Relaxed crystal structures

Mg3Sb2 (P-3m1), relaxed in HSE06:
{"group": "P-3m1", "cell": {"a": 4.571, "c": 7.22}, "sites": [["Mg", "1a", 0, 0, 0], ["Mg", "2d", "1/3", "2/3", 0.3663], ["Sb", "2d", "1/3", "2/3", 0.7723]]}
